Relaxed structures: amorphous P0.7Mg0.3O2.05 on GaN

The learned potential PET-MAD made the insulator by melting and quenching. DFT then relaxed each cell, the stacks only partly.

A periodic stack with two interfaces, and hydrogen caps where the channel is cut (Ga120H18Mg12N120O91P28), relaxed in r2SCAN:
389
Lattice="9.5674 5.5237 0 -9.5674 5.5237 0 0 0 49.8845" pbc="T T T"
Ga -0.007 0.045 0.013
Ga -6.378 5.481 0.022
Ga -3.208 5.484 0.001
Ga 6.376 5.534 0.031
Ga -0.102 5.608 0.133
Ga -1.655 8.314 0.097
Ga -1.599 2.784 0.206
N 3.103 7.287 0.535
N -4.787 4.516 0.602
N -7.994 4.628 0.647
N -6.396 7.323 0.585
N -3.259 7.339 0.609
N 6.339 7.37 0.646
N 0.048 1.881 0.672
N -1.633 4.616 0.736
N 4.827 4.6 0.67
N 1.47 4.652 0.672
N 7.974 4.66 0.659
N -0.041 7.446 0.704
Ga 3.171 7.35 2.548
Ga 0.022 1.844 2.599
Ga -7.977 4.61 2.591
Ga -4.779 4.59 2.576
Ga -1.601 4.611 2.648
Ga 1.577 4.603 2.607
Ga 4.793 4.593 2.597
Ga 7.975 4.617 2.604
Ga -6.377 7.364 2.551
Ga -3.209 7.36 2.56
Ga -0.001 7.382 2.626
Ga 6.364 7.362 2.606
N 0 0 3.237
N -4.784 2.762 3.237
N -1.595 2.762 3.237
N 1.595 2.762 3.237
N 4.784 2.762 3.237
N -6.378 5.524 3.237
N -3.189 5.524 3.237
N 0 5.524 3.237
N 3.189 5.524 3.237
N 6.378 5.524 3.237
N -1.595 8.286 3.237
N 1.595 8.286 3.237
Ga 0 0 5.194
Ga -4.784 2.762 5.194
Ga -1.595 2.762 5.194
Ga 1.595 2.762 5.194
Ga 4.784 2.762 5.194
Ga -6.378 5.524 5.194
Ga -3.189 5.524 5.194
Ga 0 5.524 5.194
Ga 3.189 5.524 5.194
Ga 6.378 5.524 5.194
Ga -1.595 8.286 5.194
Ga 1.595 8.286 5.194
N -3.189 1.841 5.835
N 0 1.841 5.835
N 3.189 1.841 5.835
N -7.973 4.603 5.835
N -4.784 4.603 5.835
N -1.595 4.603 5.835
N 1.595 4.603 5.835
N 4.784 4.603 5.835
N 7.973 4.603 5.835
N -3.189 7.365 5.835
N 0 7.365 5.835
N 3.189 7.365 5.835
Ga -3.189 1.841 7.792
Ga 0 1.841 7.792
Ga 3.189 1.841 7.792
Ga -7.973 4.603 7.792
Ga -4.784 4.603 7.792
Ga -1.595 4.603 7.792
Ga 1.595 4.603 7.792
Ga 4.784 4.603 7.792
Ga 7.973 4.603 7.792
Ga -3.189 7.365 7.792
Ga 0 7.365 7.792
Ga 3.189 7.365 7.792
N 0 0 8.432
N -4.784 2.762 8.432
N -1.595 2.762 8.432
N 1.595 2.762 8.432
N 4.784 2.762 8.432
N -6.378 5.524 8.432
N -3.189 5.524 8.432
N 0 5.524 8.432
N 3.189 5.524 8.432
N 6.378 5.524 8.432
N -1.595 8.286 8.432
N 1.595 8.286 8.432
Ga 0 0 10.389
Ga -4.784 2.762 10.389
Ga -1.595 2.762 10.389
Ga 1.595 2.762 10.389
Ga 4.784 2.762 10.389
Ga -6.378 5.524 10.389
Ga -3.189 5.524 10.389
Ga 0 5.524 10.389
Ga 3.189 5.524 10.389
Ga 6.378 5.524 10.389
Ga -1.595 8.286 10.389
Ga 1.595 8.286 10.389
N -3.189 1.841 11.029
N 0 1.841 11.029
N 3.189 1.841 11.029
N -7.973 4.603 11.029
N -4.784 4.603 11.029
N -1.595 4.603 11.029
N 1.595 4.603 11.029
N 4.784 4.603 11.029
N 7.973 4.603 11.029
N -3.189 7.365 11.029
N 0 7.365 11.029
N 3.189 7.365 11.029
H -3.189 1.841 12.049
H 0 1.841 12.049
H 3.189 1.841 12.049
H -7.973 4.603 12.049
H -1.595 4.603 12.049
H 4.784 4.603 12.049
H -3.189 7.365 12.049
H 0 7.365 12.049
H 3.189 7.365 12.049
H -3.189 1.841 16.009
H 0 1.841 16.009
H 3.189 1.841 16.009
H -7.973 4.603 16.009
H -1.595 4.603 16.009
H 4.784 4.603 16.009
H -3.189 7.365 16.009
H 0 7.365 16.009
H 3.189 7.365 16.009
N -3.189 1.841 17.029
N 0 1.841 17.029
N 3.189 1.841 17.029
N -7.973 4.603 17.029
N -4.784 4.603 17.029
N -1.595 4.603 17.029
N 1.595 4.603 17.029
N 4.784 4.603 17.029
N 7.973 4.603 17.029
N -3.189 7.365 17.029
N 0 7.365 17.029
N 3.189 7.365 17.029
Ga 0 0 17.669
Ga -4.784 2.762 17.669
Ga -1.595 2.762 17.669
Ga 1.595 2.762 17.669
Ga 4.784 2.762 17.669
Ga -6.378 5.524 17.669
Ga -3.189 5.524 17.669
Ga 0 5.524 17.669
Ga 3.189 5.524 17.669
Ga 6.378 5.524 17.669
Ga -1.595 8.286 17.669
Ga 1.595 8.286 17.669
N 0 0 19.626
N -4.784 2.762 19.626
N -1.595 2.762 19.626
N 1.595 2.762 19.626
N 4.784 2.762 19.626
N -6.378 5.524 19.626
N -3.189 5.524 19.626
N 0 5.524 19.626
N 3.189 5.524 19.626
N 6.378 5.524 19.626
N -1.595 8.286 19.626
N 1.595 8.286 19.626
Ga -3.189 1.841 20.266
Ga 0 1.841 20.266
Ga 3.189 1.841 20.266
Ga -7.973 4.603 20.266
Ga -4.784 4.603 20.266
Ga -1.595 4.603 20.266
Ga 1.595 4.603 20.266
Ga 4.784 4.603 20.266
Ga 7.973 4.603 20.266
Ga -3.189 7.365 20.266
Ga 0 7.365 20.266
Ga 3.189 7.365 20.266
N -3.189 1.841 22.223
N 0 1.841 22.223
N 3.189 1.841 22.223
N -7.973 4.603 22.223
N -4.784 4.603 22.223
N -1.595 4.603 22.223
N 1.595 4.603 22.223
N 4.784 4.603 22.223
N 7.973 4.603 22.223
N -3.189 7.365 22.223
N 0 7.365 22.223
N 3.189 7.365 22.223
Ga 0 0 22.863
Ga -4.784 2.762 22.863
Ga -1.595 2.762 22.863
Ga 1.595 2.762 22.863
Ga 4.784 2.762 22.863
Ga -6.378 5.524 22.863
Ga -3.189 5.524 22.863
Ga 0 5.524 22.863
Ga 3.189 5.524 22.863
Ga 6.378 5.524 22.863
Ga -1.595 8.286 22.863
Ga 1.595 8.286 22.863
N 0 0 24.82
N -4.784 2.762 24.82
N -1.595 2.762 24.82
N 1.595 2.762 24.82
N 4.784 2.762 24.82
N -6.378 5.524 24.82
N -3.189 5.524 24.82
N 0 5.524 24.82
N 3.189 5.524 24.82
N 6.378 5.524 24.82
N -1.595 8.286 24.82
N 1.595 8.286 24.82
Ga 7.966 4.607 25.433
Ga -6.375 7.358 25.445
Ga 0.004 7.351 25.413
Ga -3.177 1.844 25.486
Ga 0.015 1.839 25.502
Ga -7.99 4.615 25.454
Ga -4.774 4.596 25.457
Ga -1.586 4.577 25.463
Ga 1.596 4.604 25.47
Ga 4.794 4.613 25.483
Ga -3.16 7.371 25.48
Ga 3.171 7.383 25.499
N 0.037 7.235 27.306
N -1.653 10.091 27.318
N 0.154 1.845 27.427
N -3.182 1.851 27.439
N -1.565 4.486 27.372
N -4.733 4.583 27.437
N 4.799 4.621 27.446
N -7.974 4.658 27.368
N -6.285 7.323 27.413
N 1.642 4.598 27.47
N -3.069 7.372 27.476
N 3.123 7.433 27.502
Ga 1.712 2.751 28.007
Ga -6.363 5.459 27.952
Ga -3.101 5.488 27.975
Ga -0.021 5.455 27.986
Ga 3.196 5.561 28.042
Ga -4.689 8.284 27.958
Ga -1.379 8.327 28.03
Ga 6.504 5.563 28.116
Ga 4.794 8.272 28.058
Ga 1.408 8.385 28.065
Ga -1.489 2.57 28.174
Ga -0.098 10.895 28.234
O -0.006 9.068 29.201
O -1.253 0.827 29.341
O -6.476 4.835 29.758
O -2.875 5.433 29.812
O -0.336 5.554 29.84
O -4.811 7.94 29.831
O 2.287 2.97 29.945
O 5.833 5.484 29.907
O -1.479 3.329 29.994
O 3.34 5.781 29.971
O 4.84 7.822 29.955
P -1.576 4.844 30.429
P 4.687 6.367 30.367
P 3.502 2.48 30.673
Mg -0.971 1.701 31.029
P -6.253 5.073 31.238
O -6.329 6.668 31.41
O -4.981 4.601 31.823
O -1.695 4.919 31.919
O 0.592 1.988 32.05
O 3.926 3.377 31.956
O -7.536 4.595 31.97
O 4.818 6.281 32.005
O 6.23 4.186 32.262
O 7.34 6.485 32.3
O -3.769 7.235 32.581
P 6.147 5.731 32.658
P 5.236 3.043 32.784
Mg -3.414 5.271 32.769
P 1.041 1.827 33.479
P 1.736 10.026 33.625
O 0.797 8.866 33.72
O -8.786 5.791 33.84
O 2.363 2.288 33.89
O 5.913 5.688 34.207
O -0.157 2.539 34.311
O 5.03 3.425 34.287
O -6.557 4.596 34.329
O -2.861 4.777 34.543
O -2.042 9.281 34.798
P 6.18 4.316 35.069
Mg -0.296 8.208 35.159
O -1.222 6.515 35.45
P -1.946 5.23 35.619
P -0.406 2.601 35.874
O -0.925 4.114 36.047
O -1.417 1.581 36.296
O 5.766 4.513 36.468
O 0.951 8.463 36.63
O 0.846 2.444 36.679
O -2.89 5.313 36.938
Mg 0.084 0.889 37.695
P 0.788 9.333 37.843
O -0.652 9.956 37.779
O -7.9 5.119 37.854
Mg -2.537 9.527 37.923
O -2.657 7.567 38.097
P -3.201 6.194 38.187
O -4.628 6.015 38.567
Mg -6.556 6.02 38.982
O -1.092 1.157 39.205
O 1.068 8.616 39.16
O -2.251 5.401 39.306
O 6.231 4.908 39.419
O 1.732 1.761 39.658
O 0.551 4.015 39.885
O -2.332 3.031 40.231
P -1.392 1.727 40.516
P 1.256 2.909 40.548
P -2.489 4.53 40.549
O -6.348 4.905 40.768
Mg 1.816 9.067 40.81
P 6.564 4.876 40.863
O -3.919 4.716 40.993
O -1.667 9.51 40.985
O 7.15 6.341 41.319
O -0.206 2.086 41.394
O -1.465 4.824 41.647
O 2.188 3.17 41.704
O 5.514 4.445 41.805
P -5.259 5.379 41.77
O -5.089 6.861 41.775
O -1.347 7.209 41.761
O 0.476 8.933 42.116
P -0.994 8.709 42.186
Mg 4.019 3.232 42.435
P -1.403 5.986 42.796
O -5.271 4.625 43.052
O -0.12 5.841 43.499
O -2.7 5.955 43.51
O -1.678 8.969 43.461
O 2.774 6.193 44.172
O 4.157 4.015 44.258
O -2.446 3.147 44.404
Mg -3.814 4.616 44.436
O 7.409 6.137 44.522
P 3.385 5.098 44.957
Mg -1.678 9.887 45.117
P -2.19 1.924 45.209
Mg 0.779 5.765 45.248
O 2.279 4.464 45.848
O -0.789 1.994 46.037
O -4.871 4.981 45.956
O -3.187 9.154 46.05
O -0.048 9.608 46.022
O 4.411 5.777 46.139
O 1.172 7.41 46.143
O 2.427 9.586 46.14
O -0.979 4.939 46.16
O -6.791 6.608 46.235
O -3.333 1.948 46.323
P -6.195 5.268 46.601
O -2.289 6.95 46.586
P 1.086 8.826 46.608
Mg 2.752 2.899 46.924
P 5.249 6.566 47.157
P -3.007 8.239 47.204
P -1.621 5.674 47.291
P -0.418 1.926 47.578
O 0.925 2.635 47.831
O -4.34 7.855 47.882
O 6.06 5.63 48.035
O 4.447 7.546 48
O -0.329 0.481 48.056
O -6.093 5.138 48.132
O -2.8 5.081 48.081
O -1.549 2.692 48.242
O -2.008 8.763 48.232
O 1.086 8.886 48.154
O -0.534 6.133 48.28
O 3.128 3.819 48.662
Ga 4.677 2.813 49.696
Ga 1.645 2.864 49.781
Ga 4.719 8.193 49.829
Ga 3.153 5.331 49.875
Ga 1.521 8.322 49.854

A periodic stack with two interfaces, and hydrogen caps where the channel is cut (Ga120H18Mg12N120O91P28), relaxed in r2SCAN:
389
Lattice="9.5674 5.5237 0 -9.5674 5.5237 0 0 0 50.1004" pbc="T T T"
Ga -9.533 5.523 0.048
Ga -3.22 5.459 0.05
Ga 1.649 2.72 0.109
Ga 0.031 5.437 0.06
Ga 3.213 5.522 0.056
Ga 6.37 5.564 0.066
N -0.038 7.347 0.494
N -3.177 1.904 0.58
N -1.579 4.583 0.645
N 4.809 4.59 0.617
N -3.176 7.345 0.558
N 1.574 10.073 0.634
N 0.017 1.826 0.676
N -4.815 4.587 0.689
N 1.63 4.591 0.692
N 7.969 4.615 0.679
N -6.334 7.367 0.668
N 3.184 7.354 0.716
Ga -0.001 1.84 2.609
Ga -3.19 1.861 2.567
Ga -4.799 4.599 2.598
Ga -1.597 4.597 2.597
Ga 1.606 4.601 2.622
Ga 4.785 4.591 2.575
Ga 7.975 4.605 2.612
Ga -6.364 7.362 2.584
Ga -3.195 7.366 2.552
Ga -0.006 7.369 2.558
Ga 3.191 7.367 2.619
Ga 1.599 10.122 2.578
N 0 0 3.237
N -4.784 2.762 3.237
N -1.595 2.762 3.237
N 1.595 2.762 3.237
N 4.784 2.762 3.237
N -6.378 5.524 3.237
N -3.189 5.524 3.237
N 0 5.524 3.237
N 3.189 5.524 3.237
N 6.378 5.524 3.237
N -1.595 8.286 3.237
N 1.595 8.286 3.237
Ga 0 0 5.194
Ga -4.784 2.762 5.194
Ga -1.595 2.762 5.194
Ga 1.595 2.762 5.194
Ga 4.784 2.762 5.194
Ga -6.378 5.524 5.194
Ga -3.189 5.524 5.194
Ga 0 5.524 5.194
Ga 3.189 5.524 5.194
Ga 6.378 5.524 5.194
Ga -1.595 8.286 5.194
Ga 1.595 8.286 5.194
N -3.189 1.841 5.834
N 0 1.841 5.834
N 3.189 1.841 5.834
N -7.973 4.603 5.834
N -4.784 4.603 5.834
N -1.595 4.603 5.834
N 1.595 4.603 5.834
N 4.784 4.603 5.834
N 7.973 4.603 5.834
N -3.189 7.365 5.834
N 0 7.365 5.834
N 3.189 7.365 5.834
Ga -3.189 1.841 7.791
Ga 0 1.841 7.791
Ga 3.189 1.841 7.791
Ga -7.973 4.603 7.791
Ga -4.784 4.603 7.791
Ga -1.595 4.603 7.791
Ga 1.595 4.603 7.791
Ga 4.784 4.603 7.791
Ga 7.973 4.603 7.791
Ga -3.189 7.365 7.791
Ga 0 7.365 7.791
Ga 3.189 7.365 7.791
N 0 0 8.432
N -4.784 2.762 8.432
N -1.595 2.762 8.432
N 1.595 2.762 8.432
N 4.784 2.762 8.432
N -6.378 5.524 8.432
N -3.189 5.524 8.432
N 0 5.524 8.432
N 3.189 5.524 8.432
N 6.378 5.524 8.432
N -1.595 8.286 8.432
N 1.595 8.286 8.432
Ga 0 0 10.389
Ga -4.784 2.762 10.389
Ga -1.595 2.762 10.389
Ga 1.595 2.762 10.389
Ga 4.784 2.762 10.389
Ga -6.378 5.524 10.389
Ga -3.189 5.524 10.389
Ga 0 5.524 10.389
Ga 3.189 5.524 10.389
Ga 6.378 5.524 10.389
Ga -1.595 8.286 10.389
Ga 1.595 8.286 10.389
N -3.189 1.841 11.029
N 0 1.841 11.029
N 3.189 1.841 11.029
N -7.973 4.603 11.029
N -4.784 4.603 11.029
N -1.595 4.603 11.029
N 1.595 4.603 11.029
N 4.784 4.603 11.029
N 7.973 4.603 11.029
N -3.189 7.365 11.029
N 0 7.365 11.029
N 3.189 7.365 11.029
H -3.189 1.841 12.049
H 0 1.841 12.049
H 3.189 1.841 12.049
H -7.973 4.603 12.049
H -1.595 4.603 12.049
H 4.784 4.603 12.049
H -3.189 7.365 12.049
H 0 7.365 12.049
H 3.189 7.365 12.049
H -3.189 1.841 16.009
H 0 1.841 16.009
H 3.189 1.841 16.009
H -7.973 4.603 16.009
H -1.595 4.603 16.009
H 4.784 4.603 16.009
H -3.189 7.365 16.009
H 0 7.365 16.009
H 3.189 7.365 16.009
N -3.189 1.841 17.029
N 0 1.841 17.029
N 3.189 1.841 17.029
N -7.973 4.603 17.029
N -4.784 4.603 17.029
N -1.595 4.603 17.029
N 1.595 4.603 17.029
N 4.784 4.603 17.029
N 7.973 4.603 17.029
N -3.189 7.365 17.029
N 0 7.365 17.029
N 3.189 7.365 17.029
Ga 0 0 17.669
Ga -4.784 2.762 17.669
Ga -1.595 2.762 17.669
Ga 1.595 2.762 17.669
Ga 4.784 2.762 17.669
Ga -6.378 5.524 17.669
Ga -3.189 5.524 17.669
Ga 0 5.524 17.669
Ga 3.189 5.524 17.669
Ga 6.378 5.524 17.669
Ga -1.595 8.286 17.669
Ga 1.595 8.286 17.669
N 0 0 19.626
N -4.784 2.762 19.626
N -1.595 2.762 19.626
N 1.595 2.762 19.626
N 4.784 2.762 19.626
N -6.378 5.524 19.626
N -3.189 5.524 19.626
N 0 5.524 19.626
N 3.189 5.524 19.626
N 6.378 5.524 19.626
N -1.595 8.286 19.626
N 1.595 8.286 19.626
Ga -3.189 1.841 20.266
Ga 0 1.841 20.266
Ga 3.189 1.841 20.266
Ga -7.973 4.603 20.266
Ga -4.784 4.603 20.266
Ga -1.595 4.603 20.266
Ga 1.595 4.603 20.266
Ga 4.784 4.603 20.266
Ga 7.973 4.603 20.266
Ga -3.189 7.365 20.266
Ga 0 7.365 20.266
Ga 3.189 7.365 20.266
N -3.189 1.841 22.223
N 0 1.841 22.223
N 3.189 1.841 22.223
N -7.973 4.603 22.223
N -4.784 4.603 22.223
N -1.595 4.603 22.223
N 1.595 4.603 22.223
N 4.784 4.603 22.223
N 7.973 4.603 22.223
N -3.189 7.365 22.223
N 0 7.365 22.223
N 3.189 7.365 22.223
Ga 0 0 22.863
Ga -4.784 2.762 22.863
Ga -1.595 2.762 22.863
Ga 1.595 2.762 22.863
Ga 4.784 2.762 22.863
Ga -6.378 5.524 22.863
Ga -3.189 5.524 22.863
Ga 0 5.524 22.863
Ga 3.189 5.524 22.863
Ga 6.378 5.524 22.863
Ga -1.595 8.286 22.863
Ga 1.595 8.286 22.863
N 0 0 24.82
N -4.784 2.762 24.82
N -1.595 2.762 24.82
N 1.595 2.762 24.82
N 4.784 2.762 24.82
N -6.378 5.524 24.82
N -3.189 5.524 24.82
N 0 5.524 24.82
N 3.189 5.524 24.82
N 6.378 5.524 24.82
N -1.595 8.286 24.82
N 1.595 8.286 24.82
Ga -3.188 1.847 25.397
Ga 3.188 1.845 25.418
Ga 0.009 1.848 25.459
Ga -7.965 4.602 25.455
Ga -4.788 4.607 25.454
Ga -1.583 4.616 25.462
Ga 1.582 4.606 25.514
Ga 4.779 4.602 25.461
Ga -3.186 7.369 25.475
Ga 0 7.355 25.518
Ga 3.17 7.37 25.492
Ga -1.582 10.115 25.48
N -3.181 1.86 27.305
N 3.198 1.868 27.301
N 0.006 1.886 27.432
N -7.952 4.628 27.371
N -4.794 4.603 27.409
N -1.573 4.63 27.399
N 4.804 4.62 27.427
N -3.181 7.371 27.441
N 1.588 4.615 27.496
N -0.013 7.344 27.486
N 3.143 7.386 27.483
N -1.556 10.108 27.471
Ga -1.609 2.784 27.911
Ga 6.41 5.549 27.948
Ga 0.049 0.041 28.032
Ga 4.771 2.756 28.022
Ga -3.198 5.521 28.004
Ga -6.377 5.578 28.002
Ga 4.785 8.282 27.963
Ga 1.649 2.754 28.073
Ga 3.207 5.518 28.073
Ga -1.59 8.257 28.134
Ga 1.529 8.343 28.149
Ga 0.022 5.522 28.286
O 6.638 5.948 29.738
O 0.422 0.363 29.81
O -3.145 5.157 29.829
O -6.258 5.975 29.781
O 1.237 6.461 29.816
O 5.003 7.92 29.771
O -4.967 8.134 29.83
O 2.092 2.705 29.851
O -2.113 2.799 29.922
O 1.243 9.045 29.873
O -0.645 4.76 29.996
O 3.478 5.471 29.981
O -1.537 7.878 29.964
P 6.218 7.249 30.411
P -6.238 7.425 30.397
P -2.022 4.387 30.505
P 2.389 6.206 30.729
P 0.76 10.223 30.738
O -0.728 9.863 31.232
P -1.506 8.493 31.377
O 2.946 7.55 31.453
O -7.968 4.968 31.925
O 6.187 7.161 31.865
O -6.25 7.355 31.874
O -2.214 4.27 31.984
O -2.731 8.608 32.145
O 2.089 5.627 32.214
O -0.373 7.617 32.194
O -4.788 4.593 32.607
P 2.728 6.958 32.936
Mg -6.402 5.745 32.964
P -3.446 4.525 33.294
O 1.628 7.787 33.641
O 3.934 6.766 33.734
P -0.021 7.842 33.734
O -2.911 5.809 33.802
Mg 6.033 6.938 33.789
O -0.304 9.355 34.038
O -3.205 3.284 34.095
O 7.303 5.504 34.137
O -0.487 6.844 34.669
O -5.065 7.932 34.795
O -6.678 5.985 34.887
P -1.566 9.992 34.95
Mg -3.21 7.17 35.127
O -2.316 8.834 35.46
P -5.64 6.804 35.625
O 8.836 5.186 36.07
O -4.489 6.064 36.266
O 3.097 2.008 36.909
O -1.331 1.7 37.475
P 8.289 5.729 37.501
O 7.039 5.004 37.859
P 3.643 2.861 38.072
O 2.781 4.233 38.128
O 5.093 3.054 38.193
O -0.051 10.881 38.404
Mg -0.834 2.289 39.301
O 0.587 3.56 39.301
O 2.889 2.381 39.416
P 2.031 3.791 39.516
Mg 6.448 4.005 39.502
O -2.535 2.963 39.879
P -0.038 10.489 40.021
O -1.296 9.675 40.244
O 1.293 9.934 40.24
O 4.632 7.709 40.527
O -0.27 0.884 40.692
O 2.449 4.603 40.672
O 5.457 5.289 40.724
O -3.732 8.07 40.841
P -3.597 3.025 40.907
O -1.016 6.185 41.193
O -3.888 4.356 41.485
P 5.038 6.465 41.503
O 6.256 7.392 42.057
P -4.471 7.868 42.099
O 0.553 8.123 42.062
P -0.058 6.668 42.226
Mg -2.596 5.532 42.356
O 3.946 3.153 42.52
O 4.066 6.242 42.641
Mg 0.053 0.874 42.731
Mg 2.646 4.73 42.657
O 0.979 5.759 42.744
O -8.27 4.919 42.912
O -4.006 6.779 42.991
P 1.256 9.004 43.232
O -1.187 6.984 43.405
O 2.478 8.327 43.717
O -2.106 4.194 43.758
O 8.022 5.828 43.782
O 0.728 2.299 43.934
O 0.058 8.935 44.346
O 2.295 4.187 44.546
Mg 4.053 7.351 44.5
P -0.868 7.739 44.754
O -4.231 3.308 44.884
P -2.767 3.545 44.919
P 1.615 2.927 44.974
O 5.747 6.006 45.01
P 7.214 6.208 44.961
O -2.15 8.258 45.311
O -2.002 2.202 45.356
O -0.053 6.799 45.579
O 2.461 1.969 45.755
O 0.464 3.506 46.208
O -2.348 4.421 46.221
O 7.935 5.378 46.218
O 3.121 7.129 46.235
O -4.098 6.217 46.484
Mg -3.191 8.069 46.942
P -3.006 5.45 47.19
Mg -5.967 6.889 47.156
Mg 0.083 6.756 47.402
P 0.342 3.513 47.724
P 7.944 5.099 47.74
O -1.946 6.486 47.656
P 3.159 7.168 47.709
O -1.72 9.076 48.058
O -0.968 2.893 48.24
O -4.723 8.193 48.156
O 0.309 5.013 48.262
O -6.61 5.556 48.304
O 9.269 5.581 48.308
O 3.28 5.751 48.33
O 6.699 5.758 48.336
O 1.705 7.699 48.254
O 4.24 8.089 48.303
O 1.568 2.846 48.36
O -3.422 4.691 48.453
Ga -4.799 8.272 49.941
Ga -1.537 2.761 50.046
Ga -6.382 5.516 50.015
Ga -4.83 2.79 50.078
Ga 1.633 8.256 50.094
Ga -1.642 8.351 50.068
